Relaxed structures from a DFT study of B on C's site next to a vacancy of C in C (Fd-3m)

They can include metastable forms, forms that only their symmetry keeps from distorting, and reference structures, such as a clean host or a free molecule. Many lattices were held, and may come from another functional. Learned potentials proposed many of the starting structures, and made any amorphous part.

A supercell with the defect (1 B and 214 C atoms, charge +1), relaxed in r2SCAN:
215
Lattice="0 0 10.6793 0 -10.6793 0 10.6793 0 0" pbc="T T T"
C 0.444 -10.236 0.445
C 4.005 -10.234 0.444
C 7.566 -10.235 0.446
C 2.225 -8.455 0.444
C 5.787 -8.457 0.442
C 9.343 -8.456 0.448
C 4.013 -6.683 0.401
C 7.564 -6.675 0.444
C 5.785 -4.894 0.444
C 9.345 -4.896 0.446
C 0.462 -3.132 0.444
C 7.566 -3.114 0.445
C 2.226 -1.335 0.446
C 5.786 -1.333 0.448
C 9.345 -1.336 0.443
C 0.457 -6.665 0.455
C 3.996 -3.127 0.455
C 3.114 -9.344 1.334
C 6.676 -9.346 1.334
C 10.23 -9.348 1.336
C 1.326 -7.575 1.339
C 4.899 -7.568 1.329
C 8.453 -7.564 1.334
C 6.674 -5.784 1.334
C 10.232 -5.783 1.333
C 4.905 -3.996 1.338
C 8.453 -4.005 1.335
C 3.113 -2.222 1.333
C 6.678 -2.221 1.336
C 10.227 -2.217 1.345
C 1.335 -0.444 1.335
C 4.894 -0.444 1.334
C 8.454 -0.445 1.336
B 3.187 -5.857 1.408
C 1.269 -3.939 1.404
C 2.224 -10.234 2.225
C 5.785 -10.234 2.224
C 9.342 -10.235 2.225
C 0.437 -8.461 2.223
C 4.003 -8.453 2.222
C 7.564 -8.454 2.224
C 2.182 -6.684 2.234
C 5.783 -6.673 2.222
C 9.344 -6.675 2.225
C 0.458 -4.906 2.215
C 4.014 -4.851 2.234
C 7.564 -4.894 2.225
C 2.236 -3.128 2.215
C 5.791 -3.107 2.223
C 9.343 -3.115 2.225
C 0.445 -1.334 2.225
C 4.005 -1.335 2.225
C 7.566 -1.332 2.225
C 1.333 -9.345 3.115
C 4.894 -9.343 3.113
C 8.453 -9.344 3.115
C 3.111 -7.569 3.118
C 6.673 -7.564 3.113
C 10.232 -7.565 3.115
C 1.326 -5.789 3.124
C 4.898 -5.781 3.118
C 8.454 -5.784 3.114
C 3.119 -3.996 3.124
C 6.676 -4.003 3.115
C 10.226 -3.995 3.121
C 1.325 -2.217 3.121
C 4.895 -2.222 3.115
C 8.452 -2.222 3.117
C 3.114 -0.444 3.114
C 6.674 -0.443 3.115
C 10.231 -0.443 3.117
C 0.444 -10.235 4.005
C 4.005 -10.234 4.004
C 7.564 -10.234 4.004
C 2.222 -8.458 4.007
C 5.784 -8.453 4.003
C 9.343 -8.455 4.005
C 0.437 -6.673 4.011
C 4.003 -6.673 4.003
C 7.564 -6.674 4.004
C 2.225 -4.895 4.005
C 5.788 -4.892 4.007
C 9.343 -4.897 4.005
C 0.445 -3.115 4.005
C 4.003 -3.107 4.011
C 7.565 -3.114 4.005
C 2.227 -1.334 4.005
C 5.785 -1.333 4.005
C 9.344 -1.335 4.005
C 3.114 -9.345 4.896
C 6.674 -9.344 4.893
C 10.233 -9.345 4.894
C 1.333 -7.565 4.895
C 4.894 -7.563 4.893
C 8.453 -7.565 4.894
C 3.114 -5.784 4.894
C 6.676 -5.784 4.896
C 10.23 -5.786 4.898
C 1.336 -4.005 4.896
C 4.895 -4.003 4.895
C 8.454 -4.003 4.896
C 3.116 -2.221 4.898
C 6.675 -2.224 4.894
C 10.233 -2.223 4.897
C 1.333 -0.445 4.896
C 4.895 -0.443 4.894
C 8.454 -0.444 4.895
C 2.224 -10.236 5.785
C 5.785 -10.234 5.784
C 9.344 -10.235 5.784
C 0.444 -8.456 5.784
C 4.005 -8.454 5.784
C 7.564 -8.454 5.784
C 2.224 -6.675 5.784
C 5.785 -6.674 5.784
C 9.342 -6.675 5.785
C 0.444 -4.895 5.785
C 4.005 -4.894 5.784
C 7.566 -4.894 5.785
C 2.225 -3.114 5.785
C 5.786 -3.114 5.784
C 9.345 -3.115 5.786
C 0.445 -1.336 5.786
C 4.005 -1.332 5.785
C 7.565 -1.335 5.784
C 1.333 -9.346 6.674
C 4.895 -9.344 6.673
C 8.454 -9.345 6.673
C 3.114 -7.564 6.674
C 6.674 -7.565 6.673
C 10.231 -7.567 6.671
C 1.335 -5.785 6.673
C 4.894 -5.784 6.674
C 8.454 -5.787 6.674
C 3.115 -4.005 6.673
C 6.676 -4.003 6.674
C 10.236 -4.005 6.676
C 1.336 -2.226 6.676
C 4.898 -2.222 6.671
C 8.455 -2.225 6.675
C 3.117 -0.444 6.674
C 6.675 -0.444 6.673
C 10.234 -0.446 6.675
C 0.445 -10.236 7.564
C 4.005 -10.235 7.562
C 7.565 -10.235 7.564
C 2.227 -8.456 7.563
C 5.785 -8.455 7.562
C 9.344 -8.456 7.564
C 0.444 -6.676 7.563
C 4.005 -6.675 7.565
C 7.565 -6.675 7.561
C 2.226 -4.896 7.565
C 5.786 -4.897 7.563
C 9.345 -4.893 7.565
C 0.447 -3.117 7.568
C 4.006 -3.114 7.563
C 7.566 -3.115 7.564
C 2.223 -1.336 7.565
C 5.786 -1.334 7.564
C 9.346 -1.336 7.565
C 1.325 -7.573 8.445
C 10.225 -5.796 8.445
C 4.903 -3.994 8.445
C 3.126 -2.216 8.445
C 3.116 -9.348 8.45
C 6.675 -9.344 8.452
C 10.232 -9.348 8.452
C 4.895 -7.565 8.452
C 8.451 -7.567 8.451
C 3.112 -5.782 8.453
C 6.678 -5.785 8.45
C 1.341 -4.011 8.455
C 8.456 -4.005 8.456
C 6.678 -2.223 8.452
C 10.237 -2.227 8.457
C 1.336 -0.447 8.456
C 4.897 -0.442 8.451
C 8.455 -0.446 8.453
C 2.225 -10.235 9.343
C 5.786 -10.234 9.343
C 9.345 -10.236 9.344
C 0.445 -8.456 9.344
C 4.003 -8.461 9.336
C 7.564 -8.455 9.343
C 5.791 -6.673 9.336
C 9.343 -6.676 9.344
C 7.566 -4.895 9.343
C 5.786 -3.115 9.344
C 9.349 -3.117 9.346
C 0.447 -1.339 9.346
C 4.006 -1.333 9.344
C 7.566 -1.335 9.344
C 2.233 -6.665 9.358
C 0.461 -4.895 9.361
C 3.995 -4.903 9.358
C 2.226 -3.131 9.361
C 1.335 -9.346 10.235
C 4.895 -9.345 10.232
C 8.454 -9.346 10.231
C 3.118 -7.574 10.226
C 6.675 -7.564 10.232
C 10.225 -7.573 10.223
C 1.263 -5.858 10.167
C 4.904 -5.788 10.226
C 8.453 -5.785 10.234
C 6.676 -4.005 10.235
C 10.235 -4.011 10.24
C 3.188 -3.933 10.167
C 1.341 -2.225 10.24
C 4.903 -2.215 10.223
C 8.456 -2.226 10.235
C 3.115 -0.443 10.234
C 6.676 -0.444 10.231
C 10.236 -0.447 10.235
